Relaxed surfaces of GeTa4Te4 (Ibam)

Miller indices refer to the conventional cell with roughly a = 10.6 Å, b = 18.3 Å, c = 4.8 Å. A slab's termination, or an adsorbate's site, needn't be the most stable one. Unless it was free, the lattice is the bulk crystal's, which may come from another functional.

A (100) slab (4 Ge, 16 Ta and 16 Te atoms), relaxed in r2SCAN+rVV10:
36
Lattice="4.8352 0 0 0 18.4859 0 0 0 27.6413" pbc="T T F"
Te 2.418 1.519 7.332
Te 0 16.967 7.332
Ta 0 0.898 8.834
Ta 2.418 17.588 8.834
Te 0 3.671 9.487
Te 2.418 14.815 9.487
Ta 2.418 2.162 10.101
Ta 0 16.324 10.101
Ge 1.209 0 11.002
Ge 3.626 0 11.002
Ta 0 2.167 11.898
Ta 2.418 16.318 11.898
Te 2.418 3.663 12.518
Te 0 14.822 12.518
Te 2.418 7.713 12.97
Te 0 10.773 12.97
Ta 2.418 0.897 13.169
Ta 0 17.589 13.169
Ta 0 8.346 14.473
Ta 2.418 10.14 14.473
Te 0 1.53 14.672
Te 2.418 16.956 14.672
Te 0 5.579 15.123
Te 2.418 12.906 15.123
Ta 2.418 7.075 15.743
Ta 0 11.41 15.743
Ge 1.209 9.243 16.639
Ge 3.626 9.243 16.639
Ta 0 7.081 17.54
Ta 2.418 11.405 17.54
Te 2.418 5.572 18.154
Te 0 12.914 18.154
Ta 2.418 8.345 18.807
Ta 0 10.141 18.807
Te 0 7.724 20.309
Te 2.418 10.762 20.309

A (120) slab (6 Ge, 24 Ta and 24 Te atoms), relaxed in r2SCAN+rVV10:
54
Lattice="4.8352 0 0 0 28.3404 0 0 0 29.4124" pbc="T T F"
Te 0 17.382 7.414
Te 2.418 14.368 7.807
Ta 2.418 16.961 8.981
Ta 0 15.182 9.215
Te 2.418 19.792 9.267
Ta 0 18.382 10.077
Te 0 12.516 10.217
Ta 2.418 14.085 10.638
Te 2.418 7.373 10.916
Te 0 4.337 11.185
Ge 1.209 16.35 11.246
Ge 3.626 16.35 11.246
Ta 2.418 18.613 11.855
Te 0 20.185 12.283
Ta 0 14.32 12.419
Ta 0 6.876 12.468
Ta 2.418 5.096 12.628
Te 0 9.691 12.87
Te 2.418 12.914 13.227
Ta 0 17.524 13.278
Te 2.418 2.39 13.526
Ta 2.418 15.745 13.507
Ta 2.418 8.258 13.617
Ta 0 3.945 14.004
Te 0 25.386 14.329
Ge 1.208 6.183 14.706
Ge 3.627 6.183 14.706
Te 2.418 18.332 14.684
Te 2.418 22.374 14.728
Te 0 15.32 15.083
Ta 0 8.42 15.409
Ta 2.418 4.107 15.795
Te 2.418 9.976 15.886
Ta 2.418 24.962 15.905
Ta 0 23.183 16.135
Te 2.418 27.792 16.186
Te 0 2.675 16.543
Ta 2.418 7.27 16.784
Ta 0 5.489 16.944
Ta 0 26.386 16.993
Te 0 20.521 17.129
Ta 2.418 22.093 17.557
Te 0 8.029 18.227
Ge 1.209 24.356 18.167
Ge 3.626 24.356 18.167
Te 2.418 4.993 18.496
Ta 2.418 26.621 18.774
Te 0 28.191 19.195
Ta 0 22.324 19.335
Te 2.418 20.914 20.146
Ta 0 25.524 20.197
Ta 2.418 23.745 20.432
Te 2.418 26.338 21.606
Te 0 23.324 21.998

A (130) slab (4 Ge, 16 Ta and 16 Te atoms), relaxed in r2SCAN+rVV10:
36
Lattice="4.8352 0 0 2.4176 18.5741 0 0 0 28.0876" pbc="T T F"
Te 2.418 9.812 7.457
Te 4.835 6.905 8.343
Te 4.835 12.495 8.885
Ta 4.835 9.655 9.073
Ta 2.418 7.94 9.599
Ta 2.418 11.238 9.918
Te 2.418 5.476 11.03
Ta 4.835 7.096 11.183
Ge 3.627 9.43 11.407
Ge 6.044 9.43 11.407
Ta 4.835 11.764 11.634
Te 2.418 13.382 11.792
Te 4.835 0.444 12.725
Ta 2.418 7.622 12.901
Ta 2.418 10.923 13.216
Te 4.835 16.106 13.619
Ta 4.835 9.209 13.738
Te 4.835 6.371 13.929
Te 2.418 3.122 14.159
Ta 2.418 0.283 14.349
Te 4.835 11.96 14.469
Ta 2.418 17.144 14.871
Ta 4.835 1.871 15.187
Te 2.418 9.049 15.362
Te 2.418 14.684 16.295
Ta 4.835 16.303 16.454
Ge 1.209 0.063 16.68
Ge 3.626 0.063 16.68
Ta 2.418 2.397 16.905
Te 4.835 4.017 17.058
Ta 2.418 16.829 18.17
Ta 4.835 1.552 18.489
Ta 4.835 18.411 19.015
Te 4.835 15.572 19.203
Te 2.418 2.588 19.744
Te 2.418 18.255 20.63

A (150) slab (6 Ge, 24 Ta and 24 Te atoms), relaxed in r2SCAN+rVV10:
54
Lattice="4.8352 0 0 2.4176 28.3981 0 0 0 29.7896" pbc="T T F"
Te 2.417 22.33 7.605
Te 4.835 25.195 8.631
Te 4.835 19.582 8.903
Ta 4.835 22.411 9.224
Ta 2.417 24.099 9.832
Ta 2.417 20.788 9.995
Te 4.835 4.068 10.922
Te 2.417 26.488 11.376
Ta 4.835 24.869 11.457
Ge 3.626 22.526 11.566
Ge 6.043 22.526 11.566
Ta 4.835 20.185 11.684
Te 2.417 18.559 11.772
Te 2.418 6.901 12.044
Te 2.418 1.28 12.139
Ta 2.418 4.099 12.55
Ta 2.417 24.261 13.142
Ta 4.835 5.764 13.206
Ta 4.835 2.455 13.265
Ta 2.417 20.955 13.308
Ta 4.835 22.646 13.905
Te 4.835 25.472 14.233
Te 4.835 13.956 14.252
Te 4.835 19.871 14.506
Te 4.835 8.1 14.826
Ta 2.418 1.796 14.932
Ge 1.209 4.139 14.895
Ge 3.626 4.139 14.895
Ta 2.418 6.482 14.857
Te 4.835 0.179 14.964
Te 2.418 16.806 15.283
Te 2.417 22.72 15.538
Te 2.418 11.204 15.556
Ta 2.418 14.03 15.885
Ta 4.835 5.823 16.524
Ta 4.835 15.721 16.482
Ta 4.835 2.514 16.583
Ta 4.835 12.415 16.647
Ta 2.418 4.179 17.239
Te 2.418 1.378 17.746
Te 2.418 6.999 17.651
Te 4.835 18.117 18.018
Ta 2.418 16.492 18.105
Ge 1.209 14.151 18.223
Ge 3.626 14.151 18.223
Ta 2.418 11.808 18.333
Te 4.835 10.188 18.413
Te 4.835 4.21 18.867
Ta 4.835 15.888 19.795
Ta 4.835 12.577 19.958
Ta 2.418 14.266 20.565
Te 2.418 17.094 20.887
Te 2.418 11.481 21.159
Te 4.835 14.346 22.185

A (110) slab (4 Ge, 16 Ta and 16 Te atoms), relaxed in r2SCAN+rVV10:
36
Lattice="4.8352 0 0 2.4176 10.6898 0 0 0 32.095" pbc="T T F"
Te 2.418 4.798 7.463
Te 4.835 7.757 8.203
Te 4.835 2.189 9.041
Ta 4.835 5.043 9.075
Ta 2.418 6.78 9.503
Ta 2.418 3.51 10.003
Te 2.418 9.306 10.801
Ta 4.835 7.715 11.045
Ge 3.626 5.401 11.394
Ge 6.044 5.401 11.394
Ta 4.835 3.087 11.739
Te 2.418 1.489 12.004
Ta 2.418 7.283 12.794
Ta 2.418 4.021 13.282
Ta 4.835 5.753 13.716
Te 4.835 8.603 13.758
Te 4.835 3.043 14.571
Te 2.418 5.993 15.341
Te 2.418 10.194 16.754
Te 2.418 2.455 17.524
Te 4.835 7.585 18.337
Ta 4.835 10.435 18.379
Ta 4.835 1.477 18.813
Ta 2.418 8.904 19.301
Te 4.835 4.009 20.091
Ta 2.418 2.411 20.356
Ge 1.209 0.097 20.701
Ge 3.626 0.097 20.701
Ta 4.835 8.473 21.05
Te 2.418 6.882 21.294
Ta 4.835 1.988 22.093
Ta 2.418 9.408 22.592
Ta 2.418 0.455 23.02
Te 2.418 3.309 23.054
Te 4.835 8.43 23.892
Te 4.835 0.7 24.632

A (010) slab (4 Ge, 16 Ta and 16 Te atoms), relaxed in r2SCAN+rVV10:
36
Lattice="4.8352 0 0 0 10.7407 0 0 0 31.4619" pbc="T T F"
Te 2.418 1.522 7.438
Te 0 9.219 7.438
Ta 0 0.902 8.933
Ta 2.418 9.839 8.933
Te 0 3.68 9.586
Te 2.418 7.061 9.586
Ta 2.418 2.172 10.208
Ta 0 8.569 10.208
Ge 1.209 0 11.094
Ge 3.626 0 11.094
Ta 0 2.169 11.996
Ta 2.418 8.572 11.996
Te 2.418 3.681 12.629
Te 0 7.059 12.629
Ta 2.418 0.901 13.255
Ta 0 9.839 13.255
Te 0 1.501 14.76
Te 2.418 9.24 14.76
Te 2.418 3.87 16.702
Te 0 6.871 16.702
Ta 0 4.469 18.207
Ta 2.418 6.272 18.207
Te 0 1.689 18.833
Te 2.418 9.052 18.833
Ta 2.418 3.202 19.465
Ta 0 7.539 19.465
Ge 1.209 5.37 20.367
Ge 3.626 5.37 20.367
Ta 0 3.198 21.254
Ta 2.418 7.543 21.254
Te 2.418 1.691 21.875
Te 0 9.05 21.875
Ta 2.418 4.468 22.528
Ta 0 6.272 22.528
Te 0 3.849 24.024
Te 2.418 6.892 24.024
